Relaxed surfaces of ZnSnRu2 (P63/mmc)

Miller indices refer to the conventional cell with roughly a = 4.2 Å, c = 8.0 Å. A slab's termination, or an adsorbate's site, needn't be the most stable one. Unless it was free, the lattice is the bulk crystal's, which may come from another functional.

A (11-20) slab with H added as an adsorbate (1 H, 16 Ru, 8 Sn and 8 Zn atoms), relaxed in RPBE with the first 16 atoms held:
33
Lattice="7.6035 0 0 0 8.0895 0 0 0 21.0048" pbc="T T F"
Zn 0 0 5.744
Zn 0 4.045 5.744
Sn 2.592 2.022 5.777
Sn 5.011 6.067 5.777
Ru 5.059 0.734 6.132
Ru 5.059 3.311 6.132
Ru 2.545 4.779 6.132
Ru 2.545 7.355 6.132
Ru 1.268 0.729 8.023
Ru 1.268 3.316 8.023
Ru 6.335 4.773 8.023
Ru 6.335 7.361 8.023
Zn 3.802 0 8.262
Sn 6.315 2.022 8.281
Zn 3.802 4.045 8.262
Sn 1.288 6.067 8.281
Zn 0.019 4.07 10.242
Sn 5.125 6.067 10.178
Zn 0.019 8.064 10.242
Sn 2.516 2.022 10.277
Ru 5.057 0.682 10.504
Ru 5.057 3.362 10.504
Ru 2.55 4.829 10.479
Ru 2.55 7.305 10.479
Ru 1.303 0.633 12.405
Ru 1.303 3.412 12.405
Ru 6.366 4.828 12.364
Ru 6.366 7.307 12.364
Sn 6.507 2.022 12.599
Zn 3.841 4.177 12.778
Zn 3.841 7.957 12.778
Sn 1.257 6.067 12.867
H 1.979 2.022 13.339

A (11-20) slab with OH added as an adsorbate (1 H, 1 O, 16 Ru, 8 Sn and 8 Zn atoms), relaxed in RPBE with the first 16 atoms held:
34
Lattice="7.6035 0 0 0 8.0895 0 0 0 21.0048" pbc="T T F"
Zn 0 0 5.744
Zn 0 4.045 5.744
Sn 2.592 2.022 5.777
Sn 5.011 6.067 5.777
Ru 5.059 0.734 6.132
Ru 5.059 3.311 6.132
Ru 2.545 4.779 6.132
Ru 2.545 7.355 6.132
Ru 1.268 0.729 8.023
Ru 1.268 3.316 8.023
Ru 6.335 4.773 8.023
Ru 6.335 7.361 8.023
Zn 3.802 0 8.262
Sn 6.315 2.022 8.281
Zn 3.802 4.045 8.262
Sn 1.288 6.067 8.281
Zn 0.011 4.051 10.217
Sn 5.128 6.057 10.201
Zn 0.044 8.074 10.238
Sn 2.513 2.024 10.256
Ru 2.572 7.273 10.442
Ru 5.093 0.704 10.51
Ru 5.018 3.335 10.457
Ru 2.516 4.813 10.672
Ru 1.291 0.758 12.344
Ru 6.509 4.913 12.344
Ru 6.357 7.386 12.352
Ru 1.293 3.628 12.485
Sn 6.55 2.123 12.56
Zn 3.824 8.019 12.761
Zn 4.115 4.145 12.869
Sn 1.27 6.292 12.931
O 2.71 3.289 14.035
H 2.865 2.323 14.093

A (11-20) slab with OH added as an adsorbate (1 H, 1 O, 16 Ru, 8 Sn and 8 Zn atoms), relaxed in RPBE with the first 16 atoms held:
34
Lattice="7.6035 0 0 0 8.0895 0 0 0 21.0048" pbc="T T F"
Zn 0 0 5.744
Zn 0 4.045 5.744
Sn 2.592 2.022 5.777
Sn 5.011 6.067 5.777
Ru 5.059 0.734 6.132
Ru 5.059 3.311 6.132
Ru 2.545 4.779 6.132
Ru 2.545 7.355 6.132
Ru 1.268 0.729 8.023
Ru 1.268 3.316 8.023
Ru 6.335 4.773 8.023
Ru 6.335 7.361 8.023
Zn 3.802 0 8.262
Sn 6.315 2.022 8.281
Zn 3.802 4.045 8.262
Sn 1.288 6.067 8.281
Zn 0.02 0.013 10.237
Sn 2.503 2.018 10.238
Zn 0.016 4.029 10.222
Sn 5.19 6.069 10.204
Ru 5.025 0.708 10.496
Ru 5.017 3.343 10.502
Ru 2.531 4.827 10.53
Ru 2.535 7.295 10.509
Ru 1.35 0.648 12.418
Ru 1.34 3.439 12.415
Ru 6.56 4.831 12.382
Ru 6.534 7.292 12.388
Sn 6.448 2.018 12.562
Zn 3.997 7.656 12.748
Zn 4.02 4.539 12.754
Sn 1.397 6.093 12.989
O 2.066 2.052 13.842
H 1.547 2.051 14.665

A (11-20) slab with OH added as an adsorbate (1 H, 1 O, 16 Ru, 8 Sn and 8 Zn atoms), relaxed in RPBE with the first 16 atoms held:
34
Lattice="7.6035 0 0 0 8.0895 0 0 0 21.0048" pbc="T T F"
Zn 0 0 5.744
Zn 0 4.045 5.744
Sn 2.592 2.022 5.777
Sn 5.011 6.067 5.777
Ru 5.059 0.734 6.132
Ru 5.059 3.311 6.132
Ru 2.545 4.779 6.132
Ru 2.545 7.355 6.132
Ru 1.268 0.729 8.023
Ru 1.268 3.316 8.023
Ru 6.335 4.773 8.023
Ru 6.335 7.361 8.023
Zn 3.802 0 8.262
Sn 6.315 2.022 8.281
Zn 3.802 4.045 8.262
Sn 1.288 6.067 8.281
Zn 7.584 0.031 10.207
Sn 2.548 2.049 10.209
Zn 0.005 4.03 10.211
Sn 5.113 6.073 10.218
Ru 5.03 0.696 10.544
Ru 5.057 3.36 10.538
Ru 2.537 4.802 10.501
Ru 2.514 7.388 10.509
Ru 1.263 0.734 12.314
Ru 1.253 3.3 12.325
Ru 6.463 4.795 12.353
Ru 6.471 7.324 12.352
Sn 6.397 2.012 12.682
Zn 3.862 4.279 12.799
Sn 1.292 6.057 12.755
Zn 3.88 7.841 12.807
O 3.368 6.075 13.957
H 3.419 6.078 14.93

A (11-20) slab with OH added as an adsorbate (1 H, 1 O, 16 Ru, 8 Sn and 8 Zn atoms), relaxed in RPBE with the first 16 atoms held:
34
Lattice="7.6035 0 0 0 8.0895 0 0 0 21.0048" pbc="T T F"
Zn 0 0 5.744
Zn 0 4.045 5.744
Sn 2.592 2.022 5.777
Sn 5.011 6.067 5.777
Ru 5.059 0.734 6.132
Ru 5.059 3.311 6.132
Ru 2.545 4.779 6.132
Ru 2.545 7.355 6.132
Ru 1.268 0.729 8.023
Ru 1.268 3.316 8.023
Ru 6.335 4.773 8.023
Ru 6.335 7.361 8.023
Zn 3.802 0 8.262
Sn 6.315 2.022 8.281
Zn 3.802 4.045 8.262
Sn 1.288 6.067 8.281
Zn 0.001 0.023 10.224
Sn 2.52 2.022 10.243
Zn 0.001 4.021 10.224
Sn 5.061 6.067 10.189
Ru 2.52 4.761 10.456
Ru 2.52 7.373 10.456
Ru 5.084 0.746 10.556
Ru 5.084 3.298 10.556
Ru 6.357 4.776 12.316
Ru 6.357 7.359 12.316
Ru 1.195 0.763 12.375
Ru 1.195 3.282 12.375
Zn 3.748 4.148 12.742
Sn 1.214 6.067 12.702
Zn 3.748 7.986 12.742
Sn 6.317 2.022 12.982
H 4.449 2.022 14.808
O 5.422 2.022 14.836

A (11-20) slab (16 Ru, 8 Sn and 8 Zn atoms), relaxed in RPBE with the first 16 atoms held:
32
Lattice="7.6035 0 0 0 8.0895 0 0 0 21.0048" pbc="T T F"
Zn 0 0 5.744
Zn 0 4.045 5.744
Sn 2.592 2.022 5.777
Sn 5.011 6.067 5.777
Ru 5.059 0.734 6.132
Ru 5.059 3.311 6.132
Ru 2.545 4.779 6.132
Ru 2.545 7.355 6.132
Ru 1.268 0.729 8.023
Ru 1.268 3.316 8.023
Ru 6.335 4.773 8.023
Ru 6.335 7.361 8.023
Zn 3.802 0 8.262
Sn 6.315 2.022 8.281
Zn 3.802 4.045 8.262
Sn 1.288 6.067 8.281
Zn 7.602 0.009 10.245
Sn 2.508 2.032 10.226
Zn 0.005 4.051 10.242
Sn 5.099 6.08 10.224
Ru 5.063 0.745 10.489
Ru 5.068 3.328 10.484
Ru 2.546 4.788 10.489
Ru 2.539 7.365 10.478
Ru 1.251 0.748 12.372
Ru 1.254 3.326 12.371
Ru 6.353 4.786 12.372
Ru 6.349 7.366 12.374
Sn 6.394 2.032 12.73
Sn 1.213 6.083 12.733
Zn 3.798 0.008 12.764
Zn 3.805 4.062 12.767

A (0001) slab (8 Ru, 4 Sn and 4 Zn atoms, net moment 6.2 μB), relaxed in r2SCAN+rVV10 with the first 6 atoms held:
16
Lattice="4.3132 0 0 -2.1566 3.7353 0 0 0 29.1506" pbc="T T F"
Ru 2.157 1.245 12.546
Zn 0 0 13.23
Ru 0 2.49 13.914
Sn 2.157 1.245 15.237
Ru 0 2.49 16.559
Zn 0 0 17.243
Sn 2.157 1.245 7.276
Ru 0 2.49 8.496
Zn 0 0 9.138
Ru 2.157 1.245 9.961
Sn 0 2.49 11.174
Ru 2.157 1.245 18.049
Sn 0 2.49 19.157
Ru 2.157 1.245 20.896
Ru 0 2.49 21.614
Zn 0 0 21.875

A (11-20) slab (20 Ru, 10 Sn and 10 Zn atoms, net moment 12.9 μB), relaxed in r2SCAN+rVV10:
40
Lattice="7.4707 0 0 0 8.0266 0 0 0 23.0464" pbc="T T F"
Zn 0 0 7.032
Zn 0 4.013 7.032
Sn 2.559 2.007 7.103
Sn 4.912 6.02 7.103
Ru 5.002 0.724 7.383
Ru 5.002 3.29 7.383
Ru 2.469 4.737 7.383
Ru 2.469 7.303 7.383
Ru 1.242 0.719 9.274
Ru 1.242 3.294 9.274
Ru 6.228 4.733 9.274
Ru 6.228 7.307 9.274
Zn 3.735 0 9.428
Zn 3.735 4.013 9.428
Sn 6.24 2.007 9.455
Sn 1.231 6.02 9.455
Zn 0 0 11.523
Ru 5.021 0.666 11.523
Sn 2.505 2.007 11.523
Ru 5.021 3.348 11.523
Zn 0 4.013 11.523
Ru 2.45 4.679 11.523
Sn 4.966 6.02 11.523
Ru 2.45 7.361 11.523
Zn 3.735 0 13.618
Sn 6.24 2.007 13.591
Zn 3.735 4.013 13.618
Sn 1.231 6.02 13.591
Ru 1.242 0.719 13.773
Ru 1.242 3.294 13.773
Ru 6.228 4.733 13.773
Ru 6.228 7.307 13.773
Ru 5.002 0.724 15.664
Ru 5.002 3.29 15.664
Ru 2.469 4.737 15.664
Ru 2.469 7.303 15.664
Sn 2.559 2.007 15.944
Sn 4.912 6.02 15.944
Zn 0 0 16.015
Zn 0 4.013 16.015

A (10-11) slab (32 Ru, 16 Sn and 16 Zn atoms, net moment 18.3 μB), relaxed in r2SCAN+rVV10:
64
Lattice="4.3132 0 0 0 17.7064 0 0 0 27.9663" pbc="T T F"
Sn 0 10.031 7.602
Sn 2.157 0.921 7.921
Zn 0 4.916 7.865
Ru 2.157 8.585 8.339
Ru 0 17.153 8.346
Zn 2.157 15.752 8.555
Ru 2.157 3.683 8.741
Zn 0 7.298 8.774
Ru 0 12.53 8.855
Ru 0 2.302 8.963
Ru 2.157 10.862 9.171
Ru 2.157 6.032 9.376
Ru 0 14.853 9.608
Sn 2.157 13.22 10.414
Zn 2.157 2.065 10.638
Sn 0 4.421 10.566
Zn 0 10.891 10.67
Sn 0 17.408 10.898
Sn 2.157 8.451 10.96
Ru 2.157 15.705 11.342
Ru 0 6.902 11.465
Ru 0 2.127 12.006
Ru 2.157 10.938 12.015
Zn 2.157 5.747 12.168
Zn 0 14.565 12.24
Ru 2.157 0.353 12.552
Ru 0 9.272 12.619
Ru 2.157 13.387 13.148
Ru 0 4.584 13.248
Sn 2.157 2.798 13.687
Sn 0 11.716 13.755
Zn 0 0.474 13.947
Zn 2.157 9.353 14.019
Sn 2.157 15.817 14.211
Sn 0 7.028 14.279
Ru 2.157 5.243 14.718
Ru 0 14.146 14.818
Ru 2.157 0.555 15.347
Ru 0 9.474 15.415
Zn 2.157 12.967 15.727
Zn 0 4.08 15.799
Ru 2.157 7.699 15.96
Ru 0 16.595 15.951
Ru 2.157 2.925 16.501
Ru 0 11.828 16.625
Sn 0 1.376 17.006
Sn 2.157 10.124 17.068
Zn 0 7.762 17.328
Zn 2.157 16.642 17.296
Sn 2.157 5.405 17.4
Sn 0 14.312 17.552
Ru 2.157 12.679 18.358
Ru 0 3.794 18.59
Ru 0 16.671 18.795
Ru 2.157 7.525 19.003
Ru 2.157 15.002 19.112
Zn 2.157 2.529 19.192
Ru 0 6.143 19.225
Zn 0 11.781 19.411
Ru 0 1.241 19.627
Ru 2.157 10.38 19.621
Sn 0 8.906 20.046
Zn 2.157 4.91 20.102
Sn 2.157 17.502 20.364

A (10-10) slab (12 Ru, 6 Sn and 6 Zn atoms, net moment 9.4 μB), relaxed in r2SCAN+rVV10:
24
Lattice="4.3132 0 0 0 8.0266 0 0 0 25.626" pbc="T T F"
Zn 0 4.615 7.263
Sn 2.157 2.048 8.361
Ru 2.157 4.792 8.528
Ru 2.157 7.364 8.657
Ru 0 0.626 9.543
Ru 0 3.211 9.611
Sn 0 5.971 9.811
Zn 2.157 3.881 10.899
Zn 2.157 7.997 11.017
Ru 0 4.562 12.137
Sn 0 1.881 12.163
Ru 0 7.247 12.24
Ru 2.157 3.234 13.386
Ru 2.157 0.548 13.489
Sn 2.157 5.895 13.463
Zn 0 3.984 14.609
Zn 0 7.894 14.727
Sn 2.157 1.957 15.815
Ru 2.157 7.224 16.015
Ru 2.157 4.639 16.083
Ru 0 3.35 16.969
Ru 0 0.779 17.098
Sn 0 6.061 17.265
Zn 2.157 0.601 18.363

A (21-30) slab (32 Ru, 16 Sn and 16 Zn atoms, net moment 20.6 μB), relaxed in r2SCAN+rVV10:
64
Lattice="8.0266 0 0 0 11.4116 0 0 0 25.7146" pbc="T T F"
Zn 4.785 11.403 7.274
Sn 2.111 8.869 7.605
Ru 7.401 8.845 7.948
Ru 4.849 8.962 7.882
Sn 5.92 6.49 8.086
Zn 4.003 3.994 8.417
Zn 7.993 4.072 8.425
Ru 3.159 6.446 8.366
Ru 0.651 6.595 8.383
Sn 2.088 1.579 8.933
Ru 4.797 1.672 9.121
Ru 7.414 1.678 9.195
Ru 0.772 10.564 9.392
Ru 3.366 10.564 9.455
Sn 6.112 10.636 9.682
Zn 3.97 8.119 10.079
Zn 7.945 8.183 10.234
Ru 4.618 5.636 10.436
Ru 7.246 5.649 10.415
Sn 1.912 5.773 10.692
Ru 0.707 3.206 10.853
Ru 3.222 3.316 10.93
Sn 5.992 3.247 10.984
Zn 0.089 0.736 11.43
Zn 3.92 0.842 11.352
Sn 1.87 9.712 11.843
Ru 4.584 9.826 11.867
Ru 7.196 9.815 12.065
Sn 5.949 7.297 12.357
Ru 0.569 7.298 12.517
Ru 3.314 7.372 12.453
Zn 7.946 4.844 12.817
Zn 3.933 4.937 12.897
Ru 4.583 2.483 13.197
Ru 7.328 2.41 13.261
Sn 1.936 2.484 13.358
Ru 3.182 11.378 13.649
Ru 0.571 11.367 13.848
Sn 5.883 0.07 13.872
Zn 4.102 9.046 14.285
Zn 7.933 8.939 14.363
Sn 1.979 6.534 14.73
Ru 7.235 6.466 14.785
Ru 4.72 6.575 14.861
Sn 5.925 4.009 15.023
Ru 0.604 4.146 15.279
Ru 3.232 4.133 15.3
Zn 3.932 1.599 15.481
Zn 7.983 1.663 15.635
Sn 2.099 10.557 16.032
Ru 4.786 10.629 16.323
Ru 7.38 10.629 16.259
Ru 3.401 8.104 16.519
Ru 0.784 8.11 16.593
Sn 6.101 8.202 16.781
Ru 4.665 3.186 17.331
Ru 7.173 3.336 17.349
Zn 3.98 5.709 17.29
Zn 8.016 5.788 17.298
Sn 1.906 3.292 17.628
Ru 0.836 0.82 17.832
Ru 3.388 0.936 17.767
Sn 6.125 0.912 18.11
Zn 0.772 9.79 18.441
